Relaxed structures from a DFT study of an O vacancy near the interface of amorphous HfO2 on amorphous InGaZn4O7

They can include metastable forms and reference structures, such as a clean host or a free molecule. Learned potentials proposed many of the starting structures, and made any amorphous part.

A periodic cell (Ga11Hf40In11O156Zn44), relaxed in r2SCAN:
262
Lattice="11 0 0 0 11 0 0 0 26.5684" pbc="T T T"
O 4.359 8.608 0.165
O 10.942 7.104 0.55
O 2.931 6.476 0.692
In 1.474 2.446 0.884
O 6.763 8.985 0.885
O 9.696 9.496 0.867
Zn 7.354 7.107 1.123
Zn 0.162 10.755 1.11
O 6.159 5.566 1.339
Zn 5.681 1.738 1.365
O 1.295 4.428 1.49
Zn 2.837 8.371 1.468
O 1.833 9.945 1.618
In 7.992 10.503 1.611
O 5.062 10.927 1.69
Zn 4.419 6.046 1.999
O 10.808 1.542 2.067
Zn 10.201 7.921 2.193
O 2.636 1.826 2.511
O 5.397 3.215 2.534
Zn 5.572 9.079 2.516
Zn 3.274 10.953 2.537
O 7.734 1.298 2.711
O 8.878 4.073 2.667
Zn 6.912 4.347 2.692
O 8.461 7.223 2.756
Ga 9.27 2.32 2.892
O 4.214 7.829 2.921
Zn 1.503 5.175 3.22
O 3.486 5.421 3.641
O 0.169 6.526 3.643
O 7.075 9.83 3.554
Zn 0.982 1.863 3.748
In 3.757 3.209 3.742
O 10.31 9.167 3.903
In 9.052 5.698 4.1
Zn 6.338 0.538 4.171
O 1.747 3.539 4.446
Zn 8.303 8.722 4.532
O 9.988 1.902 4.589
O 7.095 4.844 4.619
Ga 3.632 7.042 4.67
Ga 0.482 7.976 4.764
O 2.271 8.379 4.761
Zn 10.27 10.938 4.758
O 5.087 1.974 4.947
Ga 2.965 10.172 4.902
O 1.264 0.355 5.102
Zn 6.358 3.333 5.497
O 8.277 7.177 5.663
O 5.085 7.375 5.742
O 10.064 4.981 5.836
Zn 1.056 4.687 5.916
Zn 9.584 3.103 6.148
Zn 6.544 6.122 6.082
O 8.983 10.353 6.087
O 6.22 10.874 6.176
O 2.402 6.058 6.291
Ga 1.194 1.397 6.64
O 0.086 7.889 6.559
Zn 5.504 9.046 6.637
Zn 4.674 1.062 6.658
O 7.814 2.432 6.742
O 3.618 9.901 6.726
Ga 7.805 0.509 6.925
O 5.368 4.479 6.866
O 0.466 3.043 6.952
In 9.476 6.571 7.311
O 2.86 1.296 7.414
Zn 10.308 9.565 7.369
Zn 3.741 5.271 7.497
Zn 1.897 7.521 7.589
O 0.092 0.354 7.704
O 7.653 5.5 7.957
O 6.413 8.371 8.298
O 5.289 1.94 8.397
In 6.603 3.609 8.398
Ga 2.754 10.509 8.362
O 7.777 0.265 8.735
Zn 0.688 3.907 8.737
O 10.742 5.605 8.716
O 9.479 8.397 8.749
O 1.53 9.122 8.671
O 3.503 6.899 8.832
O 2.645 4.164 8.901
Zn 3.391 2.364 9.131
Zn 4.676 8.365 9.345
Ga 0.287 0.95 9.441
Zn 5.794 0.527 9.582
In 6.762 6.45 9.574
O 4.239 10.248 9.554
O 2.084 0.737 9.805
O 10.722 2.618 9.827
In 7.772 9.337 9.772
O 5.37 4.888 10.007
In 0.057 8.979 10.268
Zn 8.293 1.355 10.422
O 7.392 3.12 10.396
O 10.171 10.882 10.39
In 3.318 5.515 10.454
Ga 10.317 5.953 10.451
O 6.064 7.989 10.8
O 8.46 6.137 10.855
O 4.098 2.112 10.991
O 0.615 7.133 11.009
O 6.932 10.978 11.073
Zn 5.594 3.355 11.35
O 8.972 8.868 11.487
In 3.36 10.982 11.475
Zn 8.441 4.286 11.615
O 10.44 4.585 11.713
Zn 10.785 2.65 11.777
O 1.614 9.78 11.886
O 2.301 4.591 12.079
O 3.735 6.876 12.107
Zn 2.095 7.948 12.183
Zn 9.445 10.622 12.231
O 9.103 1.603 12.283
Zn 2.767 2.659 12.371
Zn 8.32 7.399 12.532
Ga 5.199 7.947 12.506
O 4.725 9.728 12.562
Zn 6.39 10.783 12.922
O 1.033 1.825 12.963
Zn 0.588 5.439 13.077
O 5.155 4.014 13.155
O 3.736 0.943 13.417
O 6.557 7.046 13.396
O 8.186 4.114 13.541
Zn 3.497 5.12 13.613
Zn 1.058 10.873 13.67
O 6.549 1.616 13.77
Ga 8.276 2.281 13.844
O 1.386 7.12 13.773
O 9.547 6.677 13.881
O 10.217 9.984 13.879
Zn 6.489 5.103 13.953
Zn 10.748 8.133 14.331
O 7.159 9.602 14.286
O 2.958 3.2 14.388
O 10.928 4.272 14.632
Zn 4.08 10.263 14.573
Hf 4.811 2.238 14.668
O 4.515 8.225 14.746
O 2.18 9.729 14.862
Hf 1.141 2.697 14.979
O 9.306 1.537 15.178
Hf 9.273 5.27 15.335
O 3.101 5.761 15.43
Hf 2.581 7.724 15.419
Hf 8.742 10.34 15.371
Hf 6.498 7.862 15.522
O 0.983 0.862 15.594
O 7.249 5.908 15.596
O 4.76 0.688 16.006
O 5.092 3.767 16.034
O 8.46 8.363 16.121
O 8.183 3.773 16.223
O 0.64 7.957 16.159
O 7.532 0.465 16.559
O 10.243 10.014 16.63
O 1.822 3.32 16.811
Hf 1.303 10.279 16.86
O 5.363 6.565 17.022
O 5.873 9.102 17.028
Hf 3.375 4.642 17.117
O 9.801 6.036 17.116
Hf 8.718 2.083 17.214
O 2.897 8.781 17.186
Hf 6.582 4.721 17.366
Hf 10.086 8.041 17.47
Hf 5.829 0.07 17.668
O 1.915 0.703 18.088
O 10.228 3.526 18.071
Hf 4.458 7.926 18.195
O 10.12 1.042 18.312
O 7.223 2.852 18.325
O 2.953 6.229 18.323
Hf 0.884 2.312 18.523
O 4.866 4.265 18.502
O 0.329 9.384 18.648
O 7.663 5.803 18.734
O 8.743 8.665 18.943
O 7.452 0.269 19.033
O 4.703 9.885 18.976
O 5.066 1.495 19.22
O 2.283 3.8 19.233
Hf 9.539 5.117 19.19
O 0.241 6.825 19.319
Hf 9.326 10.616 19.579
O 5.609 7.426 19.852
Hf 4.158 3.236 20.096
Hf 1.81 5.675 20.089
Hf 7.169 1.987 20.313
Hf 7.631 7.709 20.325
O 8.611 3.632 20.394
Hf 1.038 8.78 20.389
O 0.591 1.998 20.528
O 2.716 7.571 20.63
O 2.359 10.319 20.571
Hf 4.322 10.974 20.566
O 10.907 4.67 20.754
O 8.937 1.121 20.872
O 8.933 6.402 20.953
O 5.869 3.415 21.121
O 10.839 10.348 21.065
O 3.296 1.673 21.192
O 3.538 5 21.203
O 8.308 9.529 21.315
O 6.121 0.529 21.457
Hf 9.976 2.741 21.582
Hf 4.651 7.382 21.687
Hf 1.544 0.72 21.849
O 4.665 9.45 21.914
O 10.912 7.988 22.069
O 6.665 8.001 22.191
O 1.366 5.941 22.324
Hf 10.181 5.892 22.482
O 7.813 2.53 22.726
O 5.712 5.887 22.654
Hf 6.546 10.056 22.75
Hf 9.838 9.878 22.863
O 10.799 1.145 22.968
O 1.689 3.252 22.981
Hf 6.5 4.068 22.989
O 1.612 9.721 23.007
O 10.253 3.935 23.22
Hf 2.909 4.684 23.151
O 3.524 7.264 23.378
O 8.234 5.487 23.46
Hf 1.494 7.715 23.47
O 4.579 3.479 23.63
O 8.236 10.88 23.632
O 2.333 0.986 23.79
O 8.795 8.27 23.799
Hf 7.07 7.081 24.111
O 5.698 0.598 24.278
Hf 0.483 2.474 24.516
O 10.922 6.718 24.471
O 6.012 8.91 24.544
Hf 7.705 1.531 24.693
O 10.758 9.656 24.736
Hf 4.003 1.882 24.841
Zn 9.087 4.162 24.92
O 2.428 5.658 24.892
O 7.129 3.59 25.008
Hf 1.806 10.429 25.006
O 9.496 2.09 25.149
O 5.56 6.125 25.27
O 2.121 8.417 25.294
Hf 3.864 7.154 25.495
O 2.325 2.895 25.598
O 10.923 4.12 25.748
Hf 9.827 8.084 25.65
O 3.629 0.024 25.79
O 8.164 6.987 25.918
O 0.778 0.853 26.079
Hf 5.507 10.172 26.108
Zn 5.859 4.42 26.299
O 4.992 2.657 26.369
Hf 1.07 5.605 26.439
O 7.15 0.54 26.484

A periodic cell (Ga11Hf40In11O156Zn44), relaxed in r2SCAN:
262
Lattice="11 0 0 0 11 0 0 0 26.5684" pbc="T T T"
O 4.378 8.65 0.093
O 2.95 6.491 0.626
O 10.952 7.159 0.578
In 1.375 2.629 0.819
O 6.76 8.973 0.909
O 9.656 9.51 0.93
Zn 0.021 10.866 0.997
Zn 7.354 7.106 1.132
O 1.794 9.973 1.07
O 6.153 5.573 1.333
Zn 2.832 8.4 1.409
Zn 3.261 0.218 1.451
Zn 5.929 1.799 1.488
O 1.276 4.566 1.46
O 5.154 10.972 1.646
In 7.936 10.508 1.678
O 10.834 1.612 2.015
Zn 4.399 6.044 1.97
Zn 10.151 7.952 2.22
O 7.803 1.457 2.329
O 2.619 1.831 2.351
Zn 5.53 9.089 2.478
O 5.416 3.266 2.612
O 8.907 4.157 2.676
Zn 6.929 4.411 2.717
Ga 9.286 2.389 2.808
O 8.409 7.268 2.794
O 4.156 7.849 2.844
Zn 1.456 5.228 3.215
O 3.443 5.434 3.592
O 6.929 9.927 3.638
Zn 1.012 1.794 3.676
In 3.705 3.203 3.682
O 0.129 6.573 3.666
O 10.264 9.214 3.915
In 9.05 5.743 4.136
O 1.701 3.523 4.358
Zn 5.378 10.978 4.438
O 9.956 1.888 4.523
Ga 3.578 7.033 4.638
O 2.242 8.437 4.57
Zn 8.186 8.773 4.568
O 7.115 4.84 4.652
Ga 0.454 8.037 4.769
Zn 10.187 10.965 4.753
O 1.331 0.324 5.044
O 4.932 2.001 4.995
Ga 3.025 10.108 5.07
Zn 6.311 3.298 5.412
O 8.276 7.201 5.68
O 5.067 7.367 5.673
Zn 1.067 4.681 5.878
O 10.069 4.966 5.853
Zn 9.562 3.076 6.099
Zn 6.525 6.111 6.091
O 8.881 10.356 6.079
O 2.409 6.103 6.21
O 5.986 10.821 6.411
Ga 1.21 1.34 6.607
O 0.114 7.948 6.57
O 7.757 2.405 6.703
Zn 4.669 1.303 6.775
O 5.335 4.469 6.849
Zn 5.337 8.949 6.767
Ga 7.673 0.486 6.905
O 0.5 3.001 6.893
O 3.293 9.434 6.925
In 9.483 6.579 7.32
O 2.854 1.12 7.423
Zn 10.224 9.568 7.372
Zn 3.711 5.298 7.468
Zn 2.04 7.736 7.5
O 0.076 0.329 7.669
O 7.628 5.516 7.953
O 6.357 8.322 8.347
In 6.596 3.639 8.379
O 5.236 2.016 8.503
Ga 2.682 10.452 8.471
O 7.709 0.263 8.727
Zn 0.653 3.879 8.691
O 10.683 5.557 8.724
O 9.409 8.388 8.745
O 3.496 6.903 8.827
O 1.435 9.117 8.839
O 2.615 4.153 8.871
Zn 3.316 2.357 9.205
Ga 0.246 0.923 9.418
Zn 4.643 8.356 9.452
Zn 5.765 0.536 9.609
In 6.745 6.451 9.595
O 4.209 10.252 9.612
O 2.043 0.777 9.839
O 10.69 2.598 9.8
In 7.719 9.343 9.789
O 5.35 4.895 10.016
In 10.949 8.943 10.318
Zn 8.29 1.35 10.409
O 7.379 3.115 10.387
In 3.296 5.517 10.434
O 10.104 10.89 10.376
Ga 10.293 5.908 10.459
O 8.44 6.116 10.871
O 6.07 7.995 10.853
O 4.075 2.107 11.039
O 0.547 7.104 11.072
O 6.924 10.986 11.09
Zn 5.581 3.36 11.343
O 8.954 8.871 11.498
In 3.335 10.992 11.53
Zn 8.424 4.255 11.622
O 10.424 4.545 11.719
Zn 10.784 2.62 11.76
O 1.591 9.798 11.931
O 2.297 4.604 12.071
O 3.723 6.901 12.082
Zn 2.075 7.957 12.164
Zn 9.425 10.631 12.25
O 9.092 1.602 12.292
Zn 2.747 2.675 12.393
Zn 8.311 7.382 12.531
Ga 5.182 7.955 12.563
O 4.727 9.746 12.588
Zn 6.398 10.782 12.942
O 1.025 1.825 12.978
Zn 0.576 5.449 13.055
O 5.152 4.014 13.158
O 6.56 7.037 13.415
O 3.722 0.945 13.464
O 8.186 4.104 13.553
Zn 3.492 5.123 13.611
Zn 1.055 10.871 13.693
O 6.551 1.614 13.79
O 1.402 7.118 13.77
Ga 8.282 2.271 13.864
O 9.559 6.667 13.866
O 10.217 9.975 13.888
Zn 6.487 5.094 13.962
Zn 10.755 8.121 14.327
O 7.178 9.597 14.298
O 2.96 3.216 14.39
O 10.946 4.269 14.629
Zn 4.093 10.268 14.598
Hf 4.814 2.242 14.678
O 4.534 8.214 14.726
O 2.195 9.735 14.882
Hf 1.15 2.697 14.993
O 9.323 1.526 15.189
Hf 9.282 5.253 15.315
O 3.119 5.76 15.443
Hf 2.594 7.719 15.404
Hf 8.763 10.319 15.395
Hf 6.527 7.851 15.526
O 0.988 0.863 15.621
O 7.264 5.893 15.6
O 4.777 0.694 16.025
O 5.107 3.771 16.046
O 0.659 7.938 16.149
O 8.483 8.341 16.125
O 8.201 3.758 16.227
O 7.554 0.456 16.572
O 10.267 9.988 16.657
O 1.856 3.308 16.822
Hf 1.326 10.264 16.868
O 5.389 6.564 17.02
O 5.89 9.102 17.026
Hf 3.397 4.645 17.131
O 9.811 6.009 17.093
Hf 8.748 2.073 17.224
O 2.921 8.762 17.176
Hf 6.611 4.718 17.37
Hf 10.13 8 17.479
Hf 5.848 0.071 17.675
O 1.951 0.672 18.111
O 10.262 3.503 18.071
Hf 4.485 7.928 18.185
O 10.153 1.02 18.317
O 7.256 2.857 18.334
O 2.984 6.23 18.355
Hf 0.917 2.284 18.53
O 4.899 4.273 18.508
O 7.699 5.822 18.74
O 0.408 9.321 18.651
O 8.786 8.653 18.94
O 7.476 0.268 19.041
O 4.709 9.887 18.979
O 5.098 1.493 19.224
O 2.313 3.793 19.236
Hf 9.587 5.11 19.175
O 0.225 6.734 19.26
Hf 9.341 10.605 19.592
O 5.629 7.414 19.84
Hf 4.192 3.23 20.092
Hf 1.821 5.659 20.094
Hf 7.207 1.994 20.321
Hf 7.666 7.665 20.288
O 8.648 3.632 20.396
Hf 1.085 8.815 20.42
O 0.626 1.979 20.532
Hf 4.371 10.975 20.585
O 2.709 7.547 20.691
O 2.407 10.319 20.679
O 10.935 4.651 20.763
O 8.973 1.125 20.867
O 8.964 6.377 20.954
O 5.897 3.416 21.124
O 10.86 10.346 21.064
O 3.351 1.677 21.203
O 3.549 4.959 21.236
O 8.344 9.515 21.308
O 6.169 0.527 21.462
Hf 10.011 2.742 21.576
Hf 4.699 7.356 21.685
Hf 1.599 0.764 21.915
O 4.754 9.424 21.883
O 10.959 7.934 22.045
O 6.731 7.95 22.167
O 1.393 5.873 22.346
Hf 10.201 5.889 22.482
O 7.85 2.533 22.708
O 5.744 5.874 22.668
Hf 6.654 10.007 22.683
O 1.699 3.092 22.9
Hf 9.949 9.87 22.904
O 10.827 1.131 22.995
Hf 6.525 4.054 22.994
Hf 2.883 4.565 23.147
O 1.436 9.714 23.08
O 10.3 3.93 23.232
O 3.598 7.371 23.382
Hf 1.559 7.671 23.448
O 8.282 5.476 23.474
O 4.606 3.466 23.641
O 8.301 10.884 23.584
O 2.457 0.864 23.841
O 8.871 8.26 23.797
Hf 7.122 7.071 24.111
O 5.703 0.598 24.294
Hf 0.476 2.478 24.512
O 10.97 6.738 24.508
O 6.109 8.913 24.507
Hf 7.739 1.497 24.671
O 2.461 5.687 24.811
Hf 4.059 1.892 24.891
Zn 9.105 4.155 24.927
O 10.713 9.762 24.881
O 7.144 3.569 24.999
Hf 1.783 10.399 25.121
O 9.508 2.122 25.16
O 5.611 6.122 25.272
O 2.116 8.378 25.279
O 2.368 2.958 25.525
Hf 3.921 7.16 25.459
Hf 9.835 8.12 25.688
O 10.971 4.133 25.769
O 3.659 0.105 25.944
O 8.183 7.005 25.932
O 0.784 0.966 26.052
Hf 5.6 10.183 26.051
Zn 5.891 4.399 26.306
O 7.276 0.396 26.367
O 5.074 2.608 26.446
Hf 1.086 5.714 26.371

A periodic cell (Ga11Hf40In11O156Zn44, charge +2), relaxed in r2SCAN:
262
Lattice="11 0 0 0 11 0 0 0 26.5684" pbc="T T T"
O 2.944 6.525 0.604
O 10.932 7.177 0.573
In 1.292 2.671 0.796
O 6.704 9.113 0.845
O 9.625 9.556 0.866
O 1.8 10.011 1.028
Zn 0.017 10.884 0.987
Zn 7.279 7.198 1.097
O 6.146 5.621 1.32
Zn 2.849 8.441 1.292
Zn 5.859 1.829 1.367
Zn 3.242 0.272 1.519
O 1.294 4.603 1.458
In 7.973 10.588 1.619
Zn 4.361 6.001 1.889
O 10.719 1.624 2.003
Zn 10.037 7.972 2.123
O 5.021 0.167 2.263
O 2.5 1.882 2.373
Zn 5.58 9.221 2.486
O 7.662 1.425 2.611
O 5.37 3.293 2.572
O 8.826 4.146 2.719
Zn 6.862 4.455 2.72
O 4.263 7.908 2.684
O 8.357 7.265 2.779
Ga 9.209 2.389 2.87
Zn 1.47 5.218 3.232
O 7.099 9.92 3.547
O 3.432 5.533 3.601
Zn 0.936 1.874 3.679
In 3.673 3.218 3.655
O 0.067 6.466 3.711
O 10.272 9.221 3.78
Zn 6.037 0.565 4.024
In 8.977 5.742 4.152
O 1.704 3.554 4.423
Ga 3.755 7.231 4.377
O 2.279 8.444 4.362
O 9.986 1.905 4.545
Zn 8.227 8.755 4.53
Ga 0.439 7.998 4.582
O 7.011 4.925 4.663
Zn 10.153 10.954 4.694
O 4.934 2.025 4.947
O 1.265 0.324 5.117
Zn 6.243 3.374 5.46
O 5.069 7.464 5.612
O 8.351 7.246 5.7
Ga 2.077 9.714 5.709
Zn 0.941 4.689 5.931
O 9.944 4.967 5.905
O 8.866 10.405 6.033
Zn 9.494 3.062 6.141
Zn 6.42 6.135 6.132
O 6.002 10.865 6.153
O 0.554 8.664 6.31
O 2.123 6.077 6.516
Zn 4.614 1.188 6.679
Ga 1.168 1.408 6.665
O 7.691 2.423 6.676
Zn 5.415 9.047 6.686
Ga 7.62 0.503 6.862
O 0.397 3.021 6.938
O 5.244 4.489 6.864
O 3.389 9.595 6.947
O 2.824 1.169 7.432
In 9.307 6.484 7.41
Zn 10.137 9.644 7.353
Zn 3.594 5.235 7.481
O 0.112 0.322 7.722
Zn 1.915 7.504 7.824
O 7.488 5.518 7.953
O 6.338 8.346 8.302
O 5.216 1.942 8.427
In 6.493 3.612 8.41
Ga 2.684 10.482 8.547
O 9.458 8.353 8.64
O 7.681 0.226 8.67
Zn 0.633 3.89 8.744
O 10.681 5.598 8.718
O 2.584 4.119 8.934
O 3.545 6.858 8.902
O 1.509 9.064 8.892
Zn 3.337 2.34 9.203
Zn 4.646 8.369 9.44
Ga 0.235 0.938 9.461
Zn 5.763 0.547 9.638
O 4.216 10.254 9.634
In 6.673 6.42 9.657
In 7.716 9.321 9.747
O 10.653 2.603 9.825
O 2.03 0.766 9.87
O 5.343 4.821 10.043
In 10.973 8.955 10.342
Zn 8.31 1.33 10.39
O 7.376 3.078 10.365
O 10.07 10.871 10.351
In 3.311 5.469 10.492
Ga 10.297 5.916 10.479
O 8.431 6.088 10.837
O 6.066 8.004 10.846
O 4.108 2.062 11.024
O 0.585 7.096 11.024
O 6.959 10.961 11.07
Zn 5.612 3.294 11.395
O 8.97 8.825 11.431
Zn 8.433 4.224 11.602
In 3.336 10.97 11.563
O 10.433 4.543 11.713
Zn 10.781 2.615 11.798
O 1.582 9.769 11.912
O 2.302 4.565 12.103
O 3.739 6.875 12.102
Zn 2.089 7.932 12.163
Zn 9.383 10.598 12.239
O 9.096 1.579 12.29
Zn 2.775 2.641 12.405
Zn 8.322 7.368 12.52
Ga 5.179 7.948 12.594
O 4.745 9.742 12.585
Zn 6.411 10.776 12.933
O 1.043 1.796 12.969
Zn 0.587 5.416 13.074
O 5.157 3.993 13.169
O 6.58 7.019 13.392
O 3.735 0.939 13.462
O 8.191 4.08 13.528
Zn 3.497 5.095 13.64
Zn 1.036 10.848 13.695
O 6.554 1.605 13.77
O 9.57 6.641 13.84
O 1.405 7.093 13.757
Ga 8.291 2.251 13.869
Zn 6.502 5.081 13.943
O 10.21 9.945 13.861
Zn 10.757 8.094 14.326
O 7.207 9.579 14.27
O 2.973 3.192 14.405
O 10.948 4.235 14.615
Zn 4.099 10.257 14.606
Hf 4.827 2.232 14.688
O 4.551 8.192 14.696
O 2.201 9.712 14.856
Hf 1.157 2.668 14.991
O 9.345 1.508 15.185
Hf 9.285 5.225 15.295
Hf 2.6 7.7 15.387
Hf 8.779 10.3 15.391
O 3.123 5.744 15.455
Hf 6.548 7.835 15.514
O 0.998 0.834 15.615
O 7.274 5.873 15.582
O 4.782 0.675 16.019
O 5.121 3.758 16.058
O 0.67 7.909 16.138
O 8.496 8.319 16.113
O 8.203 3.729 16.204
O 7.557 0.45 16.546
O 10.283 9.96 16.651
O 1.857 3.283 16.814
Hf 1.341 10.24 16.86
O 5.417 6.565 17.005
O 5.906 9.098 17.004
Hf 3.397 4.624 17.141
O 9.801 5.98 17.071
O 2.938 8.753 17.149
Hf 8.757 2.054 17.223
Hf 6.619 4.715 17.352
Hf 10.147 7.968 17.474
Hf 5.862 0.064 17.659
O 1.975 0.643 18.106
O 10.271 3.478 18.075
Hf 4.501 7.928 18.158
O 10.184 0.999 18.3
O 7.292 2.895 18.343
O 2.994 6.23 18.348
Hf 0.94 2.257 18.511
O 4.918 4.287 18.508
O 0.44 9.28 18.647
O 7.716 5.859 18.75
O 8.797 8.657 18.925
O 7.517 0.309 19.011
O 4.732 9.882 18.97
O 5.115 1.499 19.204
O 2.34 3.791 19.201
Hf 9.616 5.094 19.157
O 0.212 6.671 19.205
Hf 9.36 10.607 19.584
O 5.614 7.384 19.817
Hf 4.207 3.231 20.081
Hf 1.836 5.659 20.063
Hf 7.671 7.59 20.2
Hf 7.238 2.021 20.307
O 8.668 3.644 20.43
Hf 1.124 8.849 20.426
O 0.669 1.964 20.52
Hf 4.403 10.99 20.569
O 2.714 7.538 20.696
O 2.446 10.332 20.705
O 10.965 4.633 20.753
O 8.999 1.144 20.867
O 8.995 6.368 20.939
O 5.915 3.434 21.113
O 10.893 10.37 21.051
O 3.389 1.686 21.216
O 3.526 4.918 21.246
O 8.398 9.546 21.303
O 6.208 0.539 21.431
Hf 10.074 2.745 21.547
Hf 4.714 7.384 21.666
Hf 1.64 0.779 21.943
O 4.813 9.431 21.85
O 10.985 7.936 22.021
O 6.781 7.927 22.093
O 1.39 5.862 22.349
Hf 10.211 5.888 22.462
Hf 6.749 9.992 22.573
O 7.806 2.522 22.745
O 5.734 5.904 22.678
O 1.665 3.009 22.872
Hf 9.987 9.902 22.887
O 10.833 1.111 23.007
Hf 6.493 4.075 22.982
Hf 2.828 4.514 23.128
O 1.42 9.721 23.089
O 10.296 3.921 23.236
O 3.604 7.448 23.375
Hf 1.563 7.674 23.43
O 8.289 5.483 23.472
O 4.585 3.487 23.635
O 8.303 10.874 23.634
O 8.909 8.259 23.755
O 2.532 0.799 23.876
Hf 7.149 7.087 24.06
O 5.692 0.668 24.31
O 6.169 8.961 24.408
Hf 0.418 2.486 24.514
O 10.969 6.727 24.501
Hf 7.709 1.545 24.615
O 2.462 5.691 24.783
Hf 4.036 1.929 24.906
Zn 9.082 4.176 24.929
O 10.724 9.796 24.889
O 7.12 3.605 24.999
O 9.472 2.127 25.192
Hf 1.782 10.393 25.157
O 5.635 6.18 25.259
O 2.064 8.359 25.292
Hf 3.915 7.149 25.404
O 2.305 2.987 25.476
Hf 9.847 8.132 25.635
O 10.935 4.151 25.799
O 8.152 7.104 25.927
Hf 5.619 10.178 25.899
O 3.731 0.185 26.077
O 0.778 0.985 26.058
Zn 5.888 4.462 26.281
Hf 1.075 5.741 26.346
O 7.076 0.61 26.508
O 4.972 2.746 26.457
O 4.367 8.707 26.528
